Relaxed structures from a DFT study of SiMe3(NHSiMe3) adsorbed on bare C54-TiSi2(001)

They can include metastable forms and reference structures, such as a clean host or a free molecule. Learned potentials proposed many of the starting structures, and made any amorphous part.

A slab (6 C, 19 H, 1 N, 66 Si and 32 Ti atoms), relaxed in optB88-vdW with the first 48 atoms held:
124
Lattice="12.6778 0 0 -1.7814 12.6219 0 0 0 30.312" pbc="T T F"
Si 5.014 0.257 5.052
Ti 2.265 0.789 5.052
Si 12.195 1.321 5.052
Si 9.545 1.835 5.052
Ti 6.797 2.366 5.052
Si 4.05 2.899 5.052
Si 1.398 3.412 5.052
Ti 11.329 3.945 5.052
Si 8.581 4.476 5.052
Si 5.93 4.99 5.052
Ti 3.183 5.522 5.052
Si 0.434 6.054 5.052
Si 10.462 6.568 5.052
Ti 7.714 7.1 5.052
Si 4.966 7.632 5.052
Si 2.316 8.146 5.052
Ti -0.433 8.677 5.052
Si 9.498 9.21 5.052
Si 6.847 9.723 5.052
Ti 4.099 10.256 5.052
Si 1.351 10.787 5.052
Si -1.299 11.3 5.052
Ti 8.631 11.833 5.052
Si 5.883 12.365 5.052
Ti 0 0 7.201
Si 9.93 0.532 7.201
Si 7.279 1.046 7.201
Ti 4.532 1.578 7.201
Si 1.783 2.11 7.201
Si 11.811 2.623 7.201
Ti 9.063 3.156 7.201
Si 6.315 3.688 7.201
Si 3.665 4.201 7.201
Ti 0.916 4.733 7.201
Si 10.847 5.265 7.201
Si 8.196 5.779 7.201
Ti 5.448 6.311 7.201
Si 2.701 6.843 7.201
Si 0.049 7.357 7.201
Ti 9.98 7.889 7.201
Si 7.231 8.421 7.201
Si 4.581 8.934 7.201
Ti 1.834 9.466 7.201
Si -0.914 9.999 7.201
Si 9.113 10.512 7.201
Ti 6.364 11.045 7.201
Si 3.617 11.576 7.201
Si 0.966 12.089 7.201
Si 3.732 0.464 9.328
Si 0.795 1.107 9.34
Ti 10.845 1.584 9.33
Ti 7.253 4.729 9.332
Si 1.867 5.756 9.326
Si 9.083 6.799 9.348
Ti 3.671 7.87 9.32
Si 0.896 8.443 9.339
Si 7.284 12.101 9.334
Si 8.086 2.169 9.358
Si 5.435 2.67 9.398
Ti 2.737 3.138 9.41
Si -0.015 3.696 9.359
Si 10.005 4.139 9.36
Si 4.529 5.285 9.409
Ti -0.889 6.323 9.392
Si 6.416 7.3 9.38
Si 10.919 8.952 9.382
Ti 8.194 9.453 9.436
Si 5.472 9.966 9.358
Si 2.797 10.425 9.377
Si 9.973 11.645 9.44
Ti 4.566 12.613 9.437
Ti 0.028 11.062 9.473
Si 2.318 0.923 11.189
Ti 8.433 0.795 11.423
Si 2.268 4.612 11.43
Ti 1.389 7.068 11.432
Si 5.495 1.445 11.474
Si 7.75 3.451 11.532
Si -0.3 4.95 11.466
Ti 9.65 5.442 11.457
Si 11.285 7.775 11.531
Si 8.707 7.869 11.515
Ti 6.006 8.628 11.473
Si 0.772 9.533 11.544
Ti 10.321 10.254 11.507
Si 7.671 11.031 11.494
Si 5.145 11.091 11.51
Ti 2.402 11.735 11.502
Si 11.241 0.366 11.609
Ti 0.296 2.433 11.576
Si 10.233 2.724 11.556
Ti 5.085 4.058 11.595
Si 6.913 5.949 11.581
Si 4.096 6.679 11.555
Si 3.297 9.078 11.577
Si -0.203 11.517 12.291
H 4.083 3.149 13.362
H 1.329 3.091 13.615
H 0.577 1.418 13.67
H 5.571 4.079 13.935
C 0.667 2.401 14.17
C 4.551 3.728 14.185
H -0.329 2.849 14.286
H 5.821 0.647 14.421
H 3.923 4.599 14.409
H 6.965 1.774 15.165
H 3.223 0.636 15.336
C 6.009 1.254 15.317
Si 4.627 2.481 15.618
N 3.129 1.591 15.687
Si 1.473 2.09 15.861
H -1.209 12.417 16.124
H 6.124 0.576 16.174
H 1.926 4.513 16.28
C 0.492 0.731 16.693
H 12.104 0.991 16.75
C 1.394 3.707 16.803
H 0.348 4.023 16.905
H 5.935 3.934 17.129
C 4.952 3.447 17.191
H 4.207 4.231 17.364
H 0.854 0.542 17.711
H 1.818 3.616 17.811
H 4.959 2.784 18.065

The free adsorbate (6 C, 19 H, 1 N and 2 Si atoms), relaxed in optB88-vdW:
28
pbc="F F F"
Si 0.894 1.213 0.519
C -0.269 2.685 0.399
H -0.838 2.813 1.329
H 0.283 3.616 0.212
H -0.991 2.557 -0.417
C 2.099 1.492 1.932
H 1.575 1.561 2.894
H 2.657 2.427 1.795
H 2.827 0.674 2.003
C 1.821 1.057 -1.108
H 1.142 0.87 -1.95
H 2.548 0.235 -1.075
H 2.367 1.983 -1.331
C -1.981 -2.383 0.876
Si -0.883 -1.311 -0.206
C -1.929 -0.277 -1.376
C 0.24 -2.415 -1.234
N 0.031 -0.265 0.845
H -1.386 -2.978 1.581
H -2.566 -3.085 0.269
H -2.685 -1.775 1.457
H -2.635 0.356 -0.824
H -1.312 0.378 -2.005
H -2.508 -0.923 -2.049
H -0.342 -3.086 -1.879
H 0.877 -3.035 -0.59
H 0.899 -1.821 -1.88
H 0.062 -0.565 1.816

A slab (64 Si and 32 Ti atoms), relaxed in rev-vdW-DF2 with the first 48 atoms held:
96
Lattice="12.6175 0 0 -1.7729 12.5619 0 0 0 30.168" pbc="T T F"
Si 4.99 0.255 5.028
Ti 2.255 0.785 5.028
Si 12.138 1.314 5.028
Si 9.5 1.826 5.028
Ti 6.765 2.355 5.028
Si 4.03 2.885 5.028
Si 1.392 3.396 5.028
Ti 11.275 3.926 5.028
Si 8.541 4.455 5.028
Si 5.902 4.967 5.028
Ti 3.168 5.496 5.028
Si 0.432 6.026 5.028
Si 10.412 6.536 5.028
Ti 7.678 7.066 5.028
Si 4.942 7.595 5.028
Si 2.305 8.107 5.028
Ti -0.43 8.636 5.028
Si 9.453 9.166 5.028
Si 6.814 9.677 5.028
Ti 4.08 10.207 5.028
Si 1.344 10.736 5.028
Si -1.293 11.247 5.028
Ti 8.59 11.777 5.028
Si 5.855 12.306 5.028
Ti 0 0 7.167
Si 9.883 0.53 7.167
Si 7.244 1.041 7.167
Ti 4.51 1.571 7.167
Si 1.775 2.1 7.167
Si 11.755 2.611 7.167
Ti 9.02 3.141 7.167
Si 6.285 3.67 7.167
Si 3.647 4.181 7.167
Ti 0.912 4.71 7.167
Si 10.795 5.24 7.167
Si 8.157 5.751 7.167
Ti 5.422 6.281 7.167
Si 2.688 6.811 7.167
Si 0.049 7.322 7.167
Ti 9.932 7.852 7.167
Si 7.197 8.381 7.167
Si 4.559 8.892 7.167
Ti 1.825 9.421 7.167
Si -0.91 9.951 7.167
Si 9.069 10.462 7.167
Ti 6.334 10.992 7.167
Si 3.6 11.521 7.167
Si 0.961 12.032 7.167
Si 3.702 0.453 9.283
Si 0.825 1.079 9.296
Ti 10.808 1.573 9.301
Si 8.061 2.142 9.316
Si -0.013 3.685 9.298
Si 9.947 4.129 9.323
Ti 7.212 4.709 9.308
Si 4.498 5.267 9.34
Si 1.853 5.73 9.305
Si 9.034 6.768 9.31
Si 6.378 7.282 9.335
Ti 3.643 7.84 9.285
Si 0.895 8.396 9.301
Si 10.862 8.908 9.332
Si 5.434 9.926 9.313
Si 2.782 10.384 9.341
Si 7.25 12.048 9.296
Si 5.413 2.631 9.351
Ti 2.724 3.127 9.372
Ti -0.887 6.289 9.357
Ti 8.15 9.406 9.389
Ti 0.027 11.008 9.423
Si 9.914 11.58 9.393
Ti 4.537 12.56 9.402
Si 2.398 1.026 11.196
Ti 8.405 0.784 11.402
Ti 0.29 2.401 11.446
Si 2.24 4.557 11.432
Si -0.302 4.906 11.427
Ti 9.569 5.414 11.426
Ti 1.38 7.042 11.409
Ti 5.966 8.608 11.441
Si 7.64 10.956 11.435
Si 5.1 11.063 11.449
Si 5.478 1.454 11.471
Si 10.19 2.73 11.503
Si 7.68 3.38 11.46
Ti 5.023 4.035 11.482
Si 6.805 5.984 11.505
Si 4.089 6.639 11.487
Si 11.233 7.723 11.473
Si 8.653 7.853 11.464
Si 3.263 9.049 11.522
Si 0.694 9.505 11.49
Ti 10.278 10.196 11.461
Ti 2.357 11.677 11.473
Si 11.17 0.368 11.589
Si -0.261 11.552 12.144

A slab (64 Si and 32 Ti atoms), relaxed in vdW-DF2 with the first 48 atoms held:
96
Lattice="12.8861 0 0 -1.8106 12.8293 0 0 0 30.81" pbc="T T F"
Si 5.096 0.261 5.135
Ti 2.303 0.802 5.135
Si 12.396 1.342 5.135
Si 9.702 1.865 5.135
Ti 6.909 2.405 5.135
Si 4.116 2.946 5.135
Si 1.421 3.468 5.135
Ti 11.515 4.009 5.135
Si 8.722 4.55 5.135
Si 6.028 5.072 5.135
Ti 3.235 5.613 5.135
Si 0.442 6.154 5.135
Si 10.634 6.676 5.135
Ti 7.841 7.217 5.135
Si 5.048 7.757 5.135
Si 2.354 8.28 5.135
Ti -0.44 8.82 5.135
Si 9.654 9.361 5.135
Si 6.959 9.883 5.135
Ti 4.166 10.424 5.135
Si 1.373 10.964 5.135
Si -1.321 11.486 5.135
Ti 8.773 12.027 5.135
Si 5.979 12.568 5.135
Ti 0 0 7.319
Si 10.093 0.541 7.319
Si 7.399 1.063 7.319
Ti 4.606 1.604 7.319
Si 1.813 2.144 7.319
Si 12.005 2.666 7.319
Ti 9.212 3.207 7.319
Si 6.419 3.749 7.319
Si 3.725 4.27 7.319
Ti 0.931 4.811 7.319
Si 11.025 5.352 7.319
Si 8.331 5.873 7.319
Ti 5.538 6.415 7.319
Si 2.745 6.956 7.319
Si 0.05 7.478 7.319
Ti 10.144 8.019 7.319
Si 7.35 8.559 7.319
Si 4.656 9.081 7.319
Ti 1.864 9.622 7.319
Si -0.929 10.163 7.319
Si 9.262 10.685 7.319
Ti 6.469 11.226 7.319
Si 3.677 11.766 7.319
Si 0.982 12.288 7.319
Si 10.168 4.226 9.4
Si 4.572 5.325 9.446
Si 3.736 0.539 9.5
Si 0.801 1.121 9.475
Ti 11.016 1.604 9.53
Si 8.245 2.183 9.485
Si 5.52 2.657 9.544
Ti 2.764 3.184 9.497
Si -0.049 3.844 9.494
Si 1.948 5.817 9.548
Si 9.292 6.851 9.466
Si 6.472 7.485 9.455
Si 5.534 10.207 9.478
Si 2.804 10.634 9.492
Si 7.447 12.225 9.486
Ti 6.433 0.011 9.557
Ti 7.401 4.831 9.582
Ti 11.959 6.476 9.551
Ti 3.756 7.972 9.595
Si 0.894 8.595 9.581
Si 11.169 9.092 9.557
Ti 8.345 9.528 9.638
Ti 0.029 11.247 9.63
Si 10.125 11.844 9.551
Si 2.257 0.982 11.392
Ti 8.539 0.716 11.553
Ti 0.147 2.526 11.59
Ti 4.773 3.969 11.598
Ti 9.995 5.348 11.582
Si 5.676 6.287 11.569
Si 8.107 7.252 11.591
Ti 6.008 8.863 11.597
Ti 2.427 12.034 11.628
Si 7.912 3.271 11.658
Si 2.133 4.492 11.706
Ti 1.6 7.171 11.663
Si 10.592 7.943 11.691
Si 3.345 9.588 11.696
Ti 10.624 10.552 11.671
Si 7.784 11.109 11.667
Si 5.224 11.331 11.66
Si 5.809 1.589 11.77
Si -0.183 5.187 11.757
Si 11.297 0.227 11.913
Si 0.75 9.643 11.861
Si 10.402 2.411 12.149
Si -0.085 11.699 12.536
Si 3.967 7.558 12.731

A slab (64 Si and 32 Ti atoms), relaxed in optB88-vdW with the first 48 atoms held:
96
Lattice="12.6778 0 0 -1.7814 12.6219 0 0 0 30.312" pbc="T T F"
Si 5.014 0.257 5.052
Ti 2.265 0.789 5.052
Si 12.195 1.321 5.052
Si 9.545 1.835 5.052
Ti 6.797 2.366 5.052
Si 4.05 2.899 5.052
Si 1.398 3.412 5.052
Ti 11.329 3.945 5.052
Si 8.581 4.476 5.052
Si 5.93 4.99 5.052
Ti 3.183 5.522 5.052
Si 0.434 6.054 5.052
Si 10.462 6.568 5.052
Ti 7.714 7.1 5.052
Si 4.966 7.632 5.052
Si 2.316 8.146 5.052
Ti -0.433 8.677 5.052
Si 9.498 9.21 5.052
Si 6.847 9.723 5.052
Ti 4.099 10.256 5.052
Si 1.351 10.787 5.052
Si -1.299 11.3 5.052
Ti 8.631 11.833 5.052
Si 5.883 12.365 5.052
Ti 0 0 7.201
Si 9.93 0.532 7.201
Si 7.279 1.046 7.201
Ti 4.532 1.578 7.201
Si 1.783 2.11 7.201
Si 11.811 2.623 7.201
Ti 9.063 3.156 7.201
Si 6.315 3.688 7.201
Si 3.665 4.201 7.201
Ti 0.916 4.733 7.201
Si 10.847 5.265 7.201
Si 8.196 5.779 7.201
Ti 5.448 6.311 7.201
Si 2.701 6.843 7.201
Si 0.049 7.357 7.201
Ti 9.98 7.889 7.201
Si 7.231 8.421 7.201
Si 4.581 8.934 7.201
Ti 1.834 9.466 7.201
Si -0.914 9.999 7.201
Si 9.113 10.512 7.201
Ti 6.364 11.045 7.201
Si 3.617 11.576 7.201
Si 0.966 12.089 7.201
Si 3.715 0.457 9.326
Si 0.823 1.085 9.33
Ti 10.854 1.585 9.336
Si -0.011 3.698 9.336
Ti 7.245 4.729 9.332
Si 1.871 5.745 9.343
Si 9.087 6.801 9.347
Ti 3.667 7.873 9.319
Si 0.894 8.446 9.342
Si 7.271 12.112 9.336
Si 8.083 2.174 9.361
Si 5.44 2.649 9.398
Ti 2.741 3.139 9.408
Si 9.999 4.14 9.353
Si 4.524 5.294 9.389
Ti -0.886 6.322 9.417
Si 6.414 7.3 9.384
Si 10.909 8.961 9.372
Ti 8.188 9.456 9.432
Si 5.469 9.969 9.358
Si 2.799 10.423 9.38
Si 9.966 11.647 9.436
Ti 6.333 -0.001 9.458
Ti 0.028 11.058 9.469
Si 2.368 0.976 11.24
Ti 8.41 0.804 11.427
Ti 9.676 5.444 11.446
Ti 1.371 7.065 11.431
Si 5.398 1.482 11.526
Ti 0.285 2.394 11.476
Ti 5.08 4.079 11.532
Si 2.273 4.583 11.48
Si -0.248 4.897 11.475
Si 11.247 7.811 11.523
Si 8.677 7.861 11.512
Ti 6.001 8.624 11.473
Ti 10.313 10.266 11.499
Si 5.165 11.089 11.509
Si 7.689 11.053 11.493
Ti 2.386 11.727 11.504
Si 10.217 2.728 11.562
Si 7.744 3.466 11.55
Si 6.97 5.899 11.622
Si 4.078 6.695 11.559
Si 3.279 9.078 11.575
Si 0.739 9.535 11.551
Si 11.171 0.424 11.681
Si -0.233 11.553 12.236
